Relaxed structures from a DFT study of SiCl2 adsorbed on bare C54-TiSi2(001)

They can include metastable forms and reference structures, such as a clean host or a free molecule. Learned potentials proposed many of the starting structures, and made any amorphous part.

A slab (2 Cl, 65 Si and 32 Ti atoms), relaxed in r2SCAN+rVV10 with the first 48 atoms held:
99
Lattice="12.5473 0 0 -1.763 12.492 0 0 0 27" pbc="T T F"
Si 4.962 0.254 5
Ti 2.242 0.781 5
Si 12.07 1.307 5
Si 9.447 1.816 5
Ti 6.727 2.342 5
Si 4.008 2.869 5
Si 1.384 3.377 5
Ti 11.212 3.904 5
Si 8.493 4.43 5
Si 5.869 4.939 5
Ti 3.15 5.465 5
Si 0.43 5.992 5
Si 10.354 6.5 5
Ti 7.635 7.027 5
Si 4.915 7.553 5
Si 2.292 8.062 5
Ti -0.428 8.588 5
Si 9.4 9.115 5
Si 6.776 9.623 5
Ti 4.057 10.15 5
Si 1.337 10.676 5
Si -1.286 11.184 5
Ti 8.542 11.711 5
Si 5.822 12.238 5
Ti 0 0 7.127
Si 9.828 0.527 7.127
Si 7.204 1.035 7.127
Ti 4.485 1.562 7.127
Si 1.765 2.088 7.127
Si 11.689 2.596 7.127
Ti 8.97 3.123 7.127
Si 6.25 3.65 7.127
Si 3.627 4.158 7.127
Ti 0.907 4.684 7.127
Si 10.735 5.211 7.127
Si 8.112 5.719 7.127
Ti 5.392 6.246 7.127
Si 2.673 6.773 7.127
Si 0.049 7.281 7.127
Ti 9.877 7.808 7.127
Si 7.157 8.334 7.127
Si 4.534 8.842 7.127
Ti 1.815 9.369 7.127
Si -0.905 9.896 7.127
Si 9.019 10.404 7.127
Ti 6.299 10.931 7.127
Si 3.58 11.457 7.127
Si 0.956 11.965 7.127
Si 3.584 0.512 9.246
Si 5.403 2.636 9.238
Ti 7.169 4.689 9.233
Si 8.979 6.737 9.24
Ti 3.613 7.801 9.241
Si 5.406 9.857 9.246
Si 0.936 0.985 9.308
Ti 10.77 1.56 9.301
Si 8.045 2.127 9.323
Ti 2.71 3.127 9.336
Si 0.012 3.628 9.271
Si 9.889 4.145 9.255
Si 4.443 5.253 9.287
Si 1.826 5.752 9.257
Ti -0.876 6.245 9.307
Si 6.335 7.24 9.284
Si 0.87 8.364 9.281
Si 10.785 8.88 9.301
Ti 8.077 9.362 9.331
Si 2.759 10.349 9.273
Ti 0.045 10.923 9.281
Si 9.878 11.455 9.339
Si 7.198 11.997 9.264
Ti 4.506 12.488 9.346
Si 5.76 1.533 11.335
Si 10.194 2.957 11.344
Si 8.575 7.846 11.33
Si 7.533 10.84 11.338
Si 11.115 0.212 11.441
Si 3.253 1.616 11.375
Ti 0.461 2.289 11.403
Si 7.589 3.503 11.441
Ti 4.881 3.946 11.386
Si 2.15 4.62 11.373
Si -0.391 4.779 11.394
Ti 9.455 5.447 11.393
Si 6.714 5.9 11.428
Si 4.036 6.602 11.448
Ti 1.303 7.059 11.409
Si 11.13 7.654 11.372
Ti 5.9 8.539 11.389
Si 3.171 9.014 11.439
Si 0.579 9.628 11.407
Si 5.01 10.938 11.359
Ti 2.392 11.692 11.354
Si -0.259 12.195 11.486
Ti 8.434 0.801 11.568
Ti 10.291 10.178 11.614
Si 0.078 0.293 13.183
Cl 8.306 0.798 13.824
Cl 9.555 9.654 13.75

A slab (2 Cl, 65 Si and 32 Ti atoms), relaxed in rev-vdW-DF2 with the first 48 atoms held:
99
Lattice="12.6175 0 0 -1.7729 12.5619 0 0 0 27.1512" pbc="T T F"
Si 4.99 0.255 5.028
Ti 2.255 0.785 5.028
Si 12.138 1.314 5.028
Si 9.5 1.826 5.028
Ti 6.765 2.355 5.028
Si 4.03 2.885 5.028
Si 1.392 3.396 5.028
Ti 11.275 3.926 5.028
Si 8.541 4.455 5.028
Si 5.902 4.967 5.028
Ti 3.168 5.496 5.028
Si 0.432 6.026 5.028
Si 10.412 6.536 5.028
Ti 7.678 7.066 5.028
Si 4.942 7.595 5.028
Si 2.305 8.107 5.028
Ti -0.43 8.636 5.028
Si 9.453 9.166 5.028
Si 6.814 9.677 5.028
Ti 4.08 10.207 5.028
Si 1.344 10.736 5.028
Si -1.293 11.247 5.028
Ti 8.59 11.777 5.028
Si 5.855 12.306 5.028
Ti 0 0 7.167
Si 9.883 0.53 7.167
Si 7.244 1.041 7.167
Ti 4.51 1.571 7.167
Si 1.775 2.1 7.167
Si 11.755 2.611 7.167
Ti 9.02 3.141 7.167
Si 6.285 3.67 7.167
Si 3.647 4.181 7.167
Ti 0.912 4.71 7.167
Si 10.795 5.24 7.167
Si 8.157 5.751 7.167
Ti 5.422 6.281 7.167
Si 2.688 6.811 7.167
Si 0.049 7.322 7.167
Ti 9.932 7.852 7.167
Si 7.197 8.381 7.167
Si 4.559 8.892 7.167
Ti 1.825 9.421 7.167
Si -0.91 9.951 7.167
Si 9.069 10.462 7.167
Ti 6.334 10.992 7.167
Si 3.6 11.521 7.167
Si 0.961 12.032 7.167
Ti 6.317 0.002 9.29
Si 3.565 0.578 9.327
Si 0.913 1.051 9.333
Si 8.116 2.054 9.302
Si 5.456 2.561 9.324
Ti 2.703 3.137 9.324
Si 9.925 4.178 9.312
Si 4.518 5.244 9.312
Ti -0.878 6.284 9.324
Si 8.987 6.861 9.324
Si 6.327 7.367 9.303
Si 0.912 8.37 9.333
Si 10.877 8.843 9.327
Ti 8.126 9.419 9.29
Si 5.389 10.003 9.332
Si 2.735 10.502 9.306
Si 9.934 11.482 9.306
Si 7.28 11.98 9.332
Ti 10.819 1.553 9.375
Si -0.009 3.704 9.404
Ti 7.221 4.711 9.377
Si 1.834 5.717 9.404
Ti 3.623 7.868 9.375
Ti 0.026 10.992 9.366
Si 11.319 0.03 11.44
Ti 8.638 0.722 11.438
Si 7.775 3.167 11.45
Ti 5.171 3.933 11.422
Ti 9.272 5.489 11.422
Si 6.668 6.254 11.45
Ti 5.805 8.7 11.438
Si 3.123 9.391 11.44
Ti 10.438 10.145 11.447
Ti 2.231 11.839 11.447
Si 5.901 1.224 11.503
Si 3.297 1.879 11.48
Ti 0.359 2.306 11.521
Si 10.261 3.029 11.464
Si 2.624 4.364 11.547
Si 11.82 5.055 11.546
Si 4.182 6.392 11.464
Ti 1.466 7.115 11.521
Si 11.146 7.542 11.479
Si 8.542 8.197 11.503
Si 0.559 9.566 11.454
Si 7.712 10.616 11.518
Si 4.957 11.367 11.518
Si -0.507 12.417 11.454
Si 0.913 4.711 12.966
Cl 0.434 2.981 14.205
Cl 1.392 6.44 14.205

A slab (2 Cl, 65 Si and 32 Ti atoms), relaxed in vdW-DF2 with the first 48 atoms held:
99
Lattice="12.8861 0 0 -1.8106 12.8293 0 0 0 27.729" pbc="T T F"
Si 5.096 0.261 5.135
Ti 2.303 0.802 5.135
Si 12.396 1.342 5.135
Si 9.702 1.865 5.135
Ti 6.909 2.405 5.135
Si 4.116 2.946 5.135
Si 1.421 3.468 5.135
Ti 11.515 4.009 5.135
Si 8.722 4.55 5.135
Si 6.028 5.072 5.135
Ti 3.235 5.613 5.135
Si 0.442 6.154 5.135
Si 10.634 6.676 5.135
Ti 7.841 7.217 5.135
Si 5.048 7.757 5.135
Si 2.354 8.28 5.135
Ti -0.44 8.82 5.135
Si 9.654 9.361 5.135
Si 6.959 9.883 5.135
Ti 4.166 10.424 5.135
Si 1.373 10.964 5.135
Si -1.321 11.486 5.135
Ti 8.773 12.027 5.135
Si 5.979 12.568 5.135
Ti 0 0 7.319
Si 10.093 0.541 7.319
Si 7.399 1.063 7.319
Ti 4.606 1.604 7.319
Si 1.813 2.144 7.319
Si 12.005 2.666 7.319
Ti 9.212 3.207 7.319
Si 6.419 3.749 7.319
Si 3.725 4.27 7.319
Ti 0.931 4.811 7.319
Si 11.025 5.352 7.319
Si 8.331 5.873 7.319
Ti 5.538 6.415 7.319
Si 2.745 6.956 7.319
Si 0.05 7.478 7.319
Ti 10.144 8.019 7.319
Si 7.35 8.559 7.319
Si 4.656 9.081 7.319
Ti 1.864 9.622 7.319
Si -0.929 10.163 7.319
Si 9.262 10.685 7.319
Ti 6.469 11.226 7.319
Si 3.677 11.766 7.319
Si 0.982 12.288 7.319
Si 3.673 0.568 9.455
Ti 11.028 1.595 9.498
Si 8.184 2.186 9.498
Si 5.553 2.602 9.503
Ti 2.744 3.195 9.525
Si 10.114 4.226 9.482
Si 4.636 5.395 9.482
Ti -0.881 6.427 9.525
Si 9.197 7.02 9.504
Si 6.566 7.436 9.498
Ti 3.721 8.027 9.498
Si 11.076 9.055 9.455
Si 5.661 10.125 9.486
Si 2.727 10.72 9.463
Si 10.212 11.731 9.463
Si 7.278 12.326 9.487
Si 0.837 1.017 9.575
Si 0.024 3.785 9.569
Ti 7.375 4.811 9.555
Si 1.84 5.838 9.568
Si 1.026 8.606 9.575
Ti 8.326 9.628 9.624
Ti 0.026 11.226 9.565
Ti 4.613 12.823 9.624
Si 4.159 10.335 11.389
Si 8.78 12.116 11.389
Ti 8.626 0.863 11.618
Si 2.967 1.564 11.578
Si 10.533 3.007 11.64
Ti 5.182 4.043 11.552
Ti 9.566 5.578 11.551
Si 4.218 6.614 11.64
Si -1.101 8.06 11.577
Ti 6.123 8.758 11.617
Ti 10.725 10.413 11.618
Ti 2.214 12.039 11.618
Ti 0.381 2.408 11.686
Si 8.085 3.387 11.739
Si 2.648 4.628 11.689
Si 12.1 4.996 11.69
Si 6.664 6.234 11.74
Ti 1.484 7.215 11.684
Si 5.462 1.489 11.843
Si 9.292 8.132 11.845
Si 0.811 9.78 11.759
Si -0.757 12.672 11.758
Si 8.184 10.075 12.562
Si 4.755 12.375 12.564
Si 0.931 4.811 13.164
Cl 0.579 3.053 14.477
Cl 1.282 6.56 14.484

A slab (2 Cl, 65 Si and 32 Ti atoms), relaxed in optB88-vdW with the first 48 atoms held:
99
Lattice="12.6778 0 0 -1.7814 12.6219 0 0 0 27.2808" pbc="T T F"
Si 5.014 0.257 5.052
Ti 2.265 0.789 5.052
Si 12.195 1.321 5.052
Si 9.545 1.835 5.052
Ti 6.797 2.366 5.052
Si 4.05 2.899 5.052
Si 1.398 3.412 5.052
Ti 11.329 3.945 5.052
Si 8.581 4.476 5.052
Si 5.93 4.99 5.052
Ti 3.183 5.522 5.052
Si 0.434 6.054 5.052
Si 10.462 6.568 5.052
Ti 7.714 7.1 5.052
Si 4.966 7.632 5.052
Si 2.316 8.146 5.052
Ti -0.433 8.677 5.052
Si 9.498 9.21 5.052
Si 6.847 9.723 5.052
Ti 4.099 10.256 5.052
Si 1.351 10.787 5.052
Si -1.299 11.3 5.052
Ti 8.631 11.833 5.052
Si 5.883 12.365 5.052
Ti 0 0 7.201
Si 9.93 0.532 7.201
Si 7.279 1.046 7.201
Ti 4.532 1.578 7.201
Si 1.783 2.11 7.201
Si 11.811 2.623 7.201
Ti 9.063 3.156 7.201
Si 6.315 3.688 7.201
Si 3.665 4.201 7.201
Ti 0.916 4.733 7.201
Si 10.847 5.265 7.201
Si 8.196 5.779 7.201
Ti 5.448 6.311 7.201
Si 2.701 6.843 7.201
Si 0.049 7.357 7.201
Ti 9.98 7.889 7.201
Si 7.231 8.421 7.201
Si 4.581 8.934 7.201
Ti 1.834 9.466 7.201
Si -0.914 9.999 7.201
Si 9.113 10.512 7.201
Ti 6.364 11.045 7.201
Si 3.617 11.576 7.201
Si 0.966 12.089 7.201
Ti 6.346 0.005 9.326
Si 8.157 2.06 9.346
Si 6.354 7.406 9.346
Ti 8.165 9.462 9.326
Si 2.745 10.553 9.343
Si 9.985 11.535 9.343
Si 3.577 0.592 9.363
Si 0.913 1.059 9.373
Ti 10.87 1.56 9.419
Si 5.483 2.568 9.36
Ti 2.715 3.152 9.361
Si -0.009 3.729 9.447
Si 9.965 4.197 9.352
Ti 7.256 4.733 9.425
Si 4.546 5.27 9.352
Si 1.842 5.737 9.447
Ti -0.882 6.315 9.361
Si 9.028 6.899 9.36
Ti 3.641 7.906 9.419
Si 0.921 8.407 9.372
Si 10.934 8.874 9.363
Si 5.418 10.06 9.376
Ti 0.026 11.044 9.427
Si 7.312 12.029 9.376
Ti 8.675 0.708 11.473
Si 3.318 1.889 11.531
Si 10.313 3.069 11.512
Si 7.832 3.161 11.509
Ti 5.21 3.95 11.453
Ti 9.301 5.516 11.453
Si 6.68 6.306 11.509
Si 4.199 6.398 11.512
Si 11.193 7.577 11.531
Ti 5.836 8.759 11.472
Si 3.159 9.472 11.49
Si 0.606 9.583 11.504
Ti 10.517 10.191 11.471
Ti 2.213 11.897 11.471
Si -0.554 12.506 11.504
Si 9.571 12.616 11.49
Si 5.911 1.225 11.56
Ti 0.332 2.316 11.553
Si 2.647 4.351 11.611
Si 11.864 5.116 11.611
Ti 1.502 7.15 11.553
Si 8.6 8.242 11.56
Si 7.802 10.601 11.612
Si 4.928 11.487 11.612
Si 0.917 4.733 13.005
Cl 0.425 3.005 14.248
Cl 1.408 6.461 14.248

The free adsorbate (2 Cl and 1 Si atoms), relaxed in optB88-vdW:
3
pbc="F F F"
Si -0.809 0.31 0.176
Cl 0.373 0.588 -1.536
Cl 0.436 -0.898 1.36

A slab (2 Cl, 65 Si and 32 Ti atoms), relaxed in rev-vdW-DF2 with the first 48 atoms held:
99
Lattice="12.6175 0 0 -1.7729 12.5619 0 0 0 27.1512" pbc="T T F"
Si 4.99 0.255 5.028
Ti 2.255 0.785 5.028
Si 12.138 1.314 5.028
Si 9.5 1.826 5.028
Ti 6.765 2.355 5.028
Si 4.03 2.885 5.028
Si 1.392 3.396 5.028
Ti 11.275 3.926 5.028
Si 8.541 4.455 5.028
Si 5.902 4.967 5.028
Ti 3.168 5.496 5.028
Si 0.432 6.026 5.028
Si 10.412 6.536 5.028
Ti 7.678 7.066 5.028
Si 4.942 7.595 5.028
Si 2.305 8.107 5.028
Ti -0.43 8.636 5.028
Si 9.453 9.166 5.028
Si 6.814 9.677 5.028
Ti 4.08 10.207 5.028
Si 1.344 10.736 5.028
Si -1.293 11.247 5.028
Ti 8.59 11.777 5.028
Si 5.855 12.306 5.028
Ti 0 0 7.167
Si 9.883 0.53 7.167
Si 7.244 1.041 7.167
Ti 4.51 1.571 7.167
Si 1.775 2.1 7.167
Si 11.755 2.611 7.167
Ti 9.02 3.141 7.167
Si 6.285 3.67 7.167
Si 3.647 4.181 7.167
Ti 0.912 4.71 7.167
Si 10.795 5.24 7.167
Si 8.157 5.751 7.167
Ti 5.422 6.281 7.167
Si 2.688 6.811 7.167
Si 0.049 7.322 7.167
Ti 9.932 7.852 7.167
Si 7.197 8.381 7.167
Si 4.559 8.892 7.167
Ti 1.825 9.421 7.167
Si -0.91 9.951 7.167
Si 9.069 10.462 7.167
Ti 6.334 10.992 7.167
Si 3.6 11.521 7.167
Si 0.961 12.032 7.167
Si 3.575 0.558 9.315
Si 0.89 1.081 9.326
Ti 10.802 1.565 9.296
Si 8.107 2.08 9.297
Si 5.447 2.595 9.297
Ti 2.723 3.135 9.334
Si 9.938 4.164 9.347
Si 4.501 5.252 9.296
Ti -0.881 6.277 9.336
Si 9.032 6.796 9.339
Si 6.354 7.332 9.29
Si 0.927 8.345 9.326
Si 10.834 8.901 9.343
Ti 8.125 9.43 9.34
Si 5.408 9.966 9.309
Si 2.74 10.457 9.309
Si 7.271 12.034 9.302
Ti 4.527 12.559 9.347
Si -0.011 3.68 9.36
Ti 7.211 4.707 9.371
Si 1.827 5.711 9.37
Ti 3.644 7.855 9.36
Ti 0.04 10.992 9.399
Si 9.93 11.53 9.37
Ti 8.591 0.779 11.445
Si 5.828 1.409 11.445
Si 7.783 3.231 11.404
Ti 5.064 3.944 11.398
Si 6.676 6.19 11.402
Si 4.122 6.405 11.443
Si 11.216 7.669 11.43
Si 8.619 8.02 11.429
Ti 5.869 8.652 11.418
Si 0.574 9.497 11.448
Si 7.634 10.844 11.414
Ti 2.27 11.792 11.419
Si -0.491 12.493 11.432
Si 11.304 0.281 11.471
Si 3.274 1.788 11.461
Ti 0.464 2.42 11.535
Si 10.36 2.883 11.456
Si 2.42 4.434 11.516
Si -0.571 4.91 11.469
Ti 1.328 6.976 11.512
Si 3.132 9.295 11.455
Si 5.041 11.173 11.457
Ti 9.417 5.478 11.619
Ti 10.383 10.194 11.633
Si 0.909 4.743 13.236
Cl 9.347 5.41 13.878
Cl 10.445 10.268 13.892

A slab (2 Cl, 65 Si and 32 Ti atoms), relaxed in vdW-DF2 with the first 48 atoms held:
99
Lattice="12.8861 0 0 -1.8106 12.8293 0 0 0 27.729" pbc="T T F"
Si 5.096 0.261 5.135
Ti 2.303 0.802 5.135
Si 12.396 1.342 5.135
Si 9.702 1.865 5.135
Ti 6.909 2.405 5.135
Si 4.116 2.946 5.135
Si 1.421 3.468 5.135
Ti 11.515 4.009 5.135
Si 8.722 4.55 5.135
Si 6.028 5.072 5.135
Ti 3.235 5.613 5.135
Si 0.442 6.154 5.135
Si 10.634 6.676 5.135
Ti 7.841 7.217 5.135
Si 5.048 7.757 5.135
Si 2.354 8.28 5.135
Ti -0.44 8.82 5.135
Si 9.654 9.361 5.135
Si 6.959 9.883 5.135
Ti 4.166 10.424 5.135
Si 1.373 10.964 5.135
Si -1.321 11.486 5.135
Ti 8.773 12.027 5.135
Si 5.979 12.568 5.135
Ti 0 0 7.319
Si 10.093 0.541 7.319
Si 7.399 1.063 7.319
Ti 4.606 1.604 7.319
Si 1.813 2.144 7.319
Si 12.005 2.666 7.319
Ti 9.212 3.207 7.319
Si 6.419 3.749 7.319
Si 3.725 4.27 7.319
Ti 0.931 4.811 7.319
Si 11.025 5.352 7.319
Si 8.331 5.873 7.319
Ti 5.538 6.415 7.319
Si 2.745 6.956 7.319
Si 0.05 7.478 7.319
Ti 10.144 8.019 7.319
Si 7.35 8.559 7.319
Si 4.656 9.081 7.319
Ti 1.864 9.622 7.319
Si -0.929 10.163 7.319
Si 9.262 10.685 7.319
Ti 6.469 11.226 7.319
Si 3.677 11.766 7.319
Si 0.982 12.288 7.319
Si 3.687 0.55 9.523
Si 0.904 1.087 9.504
Ti 11.031 1.601 9.515
Si 8.274 2.163 9.483
Si 5.551 2.61 9.477
Ti 2.782 3.197 9.524
Si 0.001 3.775 9.536
Si 10.136 4.291 9.508
Ti 7.348 4.831 9.542
Si 4.595 5.373 9.451
Si 1.857 5.825 9.544
Ti -0.898 6.401 9.505
Si 9.214 6.998 9.541
Si 6.495 7.487 9.462
Ti 3.72 8.005 9.529
Si 0.952 8.533 9.508
Si 11.045 9.093 9.527
Ti 8.276 9.656 9.528
Si 5.456 10.179 9.472
Si 7.467 12.29 9.521
Si 2.844 10.66 9.573
Ti 0.033 11.222 9.598
Si 10.084 11.73 9.593
Ti 4.654 12.802 9.637
Ti 5.143 4.052 11.527
Si 6.524 11.176 11.535
Si 10.575 3.083 11.626
Si 7.99 3.375 11.61
Si 6.787 6.344 11.612
Si 4.176 6.494 11.636
Si 11.469 7.843 11.597
Si 8.843 8.261 11.637
Ti 5.834 8.727 11.597
Si 11.426 0.068 11.711
Ti 8.795 0.901 11.665
Si 3.268 1.747 11.657
Ti 0.485 2.492 11.689
Si 2.471 4.583 11.72
Si -0.58 4.995 11.684
Ti 1.313 7.107 11.677
Si 0.656 9.655 11.679
Ti 2.239 12.002 11.67
Si -0.674 12.795 11.664
Si 6.052 1.677 11.789
Ti 9.613 5.648 11.83
Si 3.156 9.441 11.773
Ti 10.747 10.391 11.882
Si 4.704 12.38 12.587
Si 0.934 4.826 13.458
Cl 9.57 5.624 14.141
Cl 10.688 10.403 14.181

A slab (2 Cl, 65 Si and 32 Ti atoms), relaxed in optB88-vdW with the first 48 atoms held:
99
Lattice="12.6778 0 0 -1.7814 12.6219 0 0 0 27.2808" pbc="T T F"
Si 5.014 0.257 5.052
Ti 2.265 0.789 5.052
Si 12.195 1.321 5.052
Si 9.545 1.835 5.052
Ti 6.797 2.366 5.052
Si 4.05 2.899 5.052
Si 1.398 3.412 5.052
Ti 11.329 3.945 5.052
Si 8.581 4.476 5.052
Si 5.93 4.99 5.052
Ti 3.183 5.522 5.052
Si 0.434 6.054 5.052
Si 10.462 6.568 5.052
Ti 7.714 7.1 5.052
Si 4.966 7.632 5.052
Si 2.316 8.146 5.052
Ti -0.433 8.677 5.052
Si 9.498 9.21 5.052
Si 6.847 9.723 5.052
Ti 4.099 10.256 5.052
Si 1.351 10.787 5.052
Si -1.299 11.3 5.052
Ti 8.631 11.833 5.052
Si 5.883 12.365 5.052
Ti 0 0 7.201
Si 9.93 0.532 7.201
Si 7.279 1.046 7.201
Ti 4.532 1.578 7.201
Si 1.783 2.11 7.201
Si 11.811 2.623 7.201
Ti 9.063 3.156 7.201
Si 6.315 3.688 7.201
Si 3.665 4.201 7.201
Ti 0.916 4.733 7.201
Si 10.847 5.265 7.201
Si 8.196 5.779 7.201
Ti 5.448 6.311 7.201
Si 2.701 6.843 7.201
Si 0.049 7.357 7.201
Ti 9.98 7.889 7.201
Si 7.231 8.421 7.201
Si 4.581 8.934 7.201
Ti 1.834 9.466 7.201
Si -0.914 9.999 7.201
Si 9.113 10.512 7.201
Ti 6.364 11.045 7.201
Si 3.617 11.576 7.201
Si 0.966 12.089 7.201
Ti 6.332 0.003 9.331
Si 8.147 2.084 9.333
Si 4.537 5.265 9.337
Si 6.372 7.38 9.333
Si 2.748 10.524 9.345
Si 7.313 12.088 9.349
Si 3.592 0.564 9.362
Si 0.894 1.082 9.364
Ti 10.86 1.571 9.353
Si 5.481 2.571 9.355
Ti 2.74 3.14 9.364
Si -0.005 3.701 9.399
Si 9.972 4.199 9.372
Ti 7.238 4.734 9.429
Si 1.843 5.72 9.411
Ti -0.881 6.304 9.373
Si 9.07 6.834 9.376
Ti 3.667 7.891 9.419
Si 0.942 8.382 9.367
Si 10.885 8.94 9.382
Ti 8.156 9.48 9.383
Si 5.425 10.056 9.368
Si 9.982 11.565 9.398
Ti 0.041 11.038 9.453
Si 7.814 3.225 11.446
Ti 5.117 3.936 11.435
Ti 5.86 8.728 11.45
Si 11.383 0.192 11.492
Ti 8.665 0.792 11.49
Si 3.336 1.83 11.521
Si 10.38 2.971 11.471
Si -0.568 4.939 11.514
Si 6.679 6.268 11.465
Si 4.142 6.374 11.498
Ti 1.348 6.992 11.541
Si 11.285 7.709 11.467
Si 8.675 8.057 11.467
Si 3.167 9.39 11.493
Si 0.612 9.514 11.5
Si 7.599 10.88 11.473
Ti 2.251 11.848 11.472
Si -0.482 12.583 11.48
Si 5.918 1.242 11.556
Ti 0.454 2.43 11.561
Si 2.458 4.395 11.585
Si 4.99 11.443 11.584
Ti 9.457 5.513 11.656
Ti 10.433 10.226 11.673
Si 0.919 4.744 13.275
Cl 9.359 5.456 13.923
Cl 10.516 10.281 13.938
